Relaxed point defects in AlTi3 (Pm-3m)

Each is one defect in a periodic cell, named by the atoms that it adds and removes. Nearby atoms may have rearranged, and its site needn't be the most stable one. Unless it was free, the lattice is the bulk crystal's, which may come from another functional.

One Ti vacancy (Al16Ti47, net moment 0.1 μB), relaxed in r2SCAN:
63
Lattice="-8.1142 0 -8.0625 0 -8.1142 -8.0625 -16.2283 -16.2283 -16.1251" pbc="T T T"
Ti -18.252 -24.323 -26.191
Ti -18.252 -20.305 -26.191
Ti -18.231 -22.314 -24.18
Al -20.276 -20.288 -24.185
Ti -18.252 -18.268 -24.172
Ti -18.234 -20.288 -22.172
Ti -14.223 -20.288 -22.172
Ti -16.228 -18.227 -22.172
Ti -18.26 -16.233 -22.172
Al -12.181 -20.288 -20.159
Ti -18.252 -18.268 -20.172
Ti -14.204 -18.268 -20.172
Al -16.228 -16.23 -20.155
Ti -18.259 -14.2 -20.156
Ti -14.198 -14.2 -20.156
Al -16.228 -20.276 -20.149
Ti -16.228 -14.2 -18.171
Ti -12.171 -18.257 -18.141
Ti -14.205 -16.209 -18.128
Ti -12.171 -14.2 -18.141
Ti -14.205 -12.191 -18.128
Al -12.181 -16.226 -16.123
Ti -14.226 -14.2 -16.118
Ti -10.145 -14.2 -16.126
Al -16.228 -12.162 -16.133
Al -12.181 -12.174 -16.123
Ti -14.204 -10.154 -16.11
Ti -10.138 -10.131 -16.11
Ti -12.174 -14.2 -14.109
Ti -8.114 -14.2 -14.109
Ti -10.145 -12.166 -14.109
Ti -8.114 -10.172 -14.109
Ti -12.171 -10.143 -14.109
Ti -14.197 -8.119 -14.109
Ti -10.12 -8.111 -14.109
Ti -6.108 -8.111 -14.109
Al -8.114 -12.169 -12.092
Ti -10.138 -10.131 -12.109
Ti -6.09 -10.131 -12.109
Al -12.162 -8.112 -12.096
Al -8.114 -8.124 -12.086
Al -4.066 -8.112 -12.096
Ti -10.117 -6.086 -12.101
Ti -6.111 -6.086 -12.101
Ti -8.114 -10.143 -10.078
Ti -4.057 -10.143 -10.078
Ti -10.138 -8.095 -10.09
Ti -6.09 -8.095 -10.09
Ti -4.057 -6.086 -10.078
Ti -10.138 -4.077 -10.09
Ti -6.09 -4.077 -10.09
Ti -8.114 -6.086 -10.048
Al -8.114 -8.116 -8.064
Al -4.048 -8.112 -8.06
Ti -6.084 -6.086 -8.063
Al -8.114 -4.055 -8.064
Al -8.114 -0.009 -8.07
Ti -6.09 -2.017 -8.047
Ti -4.054 -6.086 -6.047
Ti -6.083 -4.052 -6.047
Ti -4.057 -2.029 -6.047
Al -4.048 -4.06 -4.033
Ti 0 -2.029 -2.016

One Al vacancy (Al15Ti48), relaxed in r2SCAN:
63
Lattice="-8.1142 0 -8.0625 0 -8.1142 -8.0625 -16.2283 -16.2283 -16.1251" pbc="T T T"
Ti -22.317 -22.317 -28.229
Ti -18.257 -20.285 -26.202
Ti -20.286 -18.257 -26.202
Ti -18.249 -18.249 -24.188
Ti -16.228 -22.286 -22.154
Ti -16.228 -18.249 -22.177
Ti -22.285 -16.228 -22.154
Ti -18.249 -16.228 -22.177
Ti -14.208 -16.228 -22.177
Ti -16.228 -14.208 -22.177
Ti -14.203 -18.254 -20.147
Al -16.228 -16.228 -20.124
Ti -18.253 -14.203 -20.147
Ti -14.203 -14.203 -20.147
Ti -14.172 -16.228 -18.158
Ti -16.228 -14.171 -18.159
Ti -12.172 -14.2 -18.139
Ti -14.2 -12.171 -18.14
Ti -10.143 -12.171 -18.14
Ti -12.171 -10.143 -18.139
Al -12.192 -16.228 -16.125
Ti -14.172 -14.172 -16.125
Ti -10.135 -14.208 -16.125
Al -16.228 -12.192 -16.125
Al -12.171 -12.171 -16.125
Ti -10.17 -10.17 -16.125
Ti -14.208 -10.135 -16.125
Ti -12.171 -14.2 -14.111
Ti -14.2 -12.172 -14.111
Ti -10.143 -12.171 -14.111
Ti -8.114 -10.171 -14.092
Ti -12.171 -10.143 -14.111
Ti -10.172 -8.114 -14.091
Al -12.171 -12.171 -12.094
Al -8.114 -12.171 -12.094
Ti -10.139 -10.139 -12.104
Ti -6.089 -10.139 -12.104
Al -12.171 -8.114 -12.094
Al -8.114 -8.114 -12.126
Ti -10.139 -6.089 -12.104
Ti -8.114 -10.135 -10.073
Ti -10.135 -8.114 -10.073
Ti -6.093 -8.114 -10.073
Ti -2.057 -8.114 -10.096
Ti -8.114 -6.093 -10.073
Ti -4.057 -6.086 -10.077
Ti -6.086 -4.057 -10.077
Ti -8.114 -2.058 -10.096
Al -8.114 -8.114 -8.063
Al -4.036 -8.114 -8.063
Ti -6.094 -6.094 -8.063
Ti -2.056 -6.058 -8.063
Al -4.057 -4.057 -8.063
Al -8.114 -4.036 -8.063
Ti -6.058 -2.056 -8.063
Ti -4.057 -6.086 -6.048
Ti -6.086 -4.057 -6.048
Ti -2.029 -4.057 -6.048
Ti -4.057 -2.029 -6.048
Al -4.057 -4.057 -4.031
Al 0 -4.057 -4.031
Ti -2.025 -2.025 -4.022
Al -4.057 0 -4.031
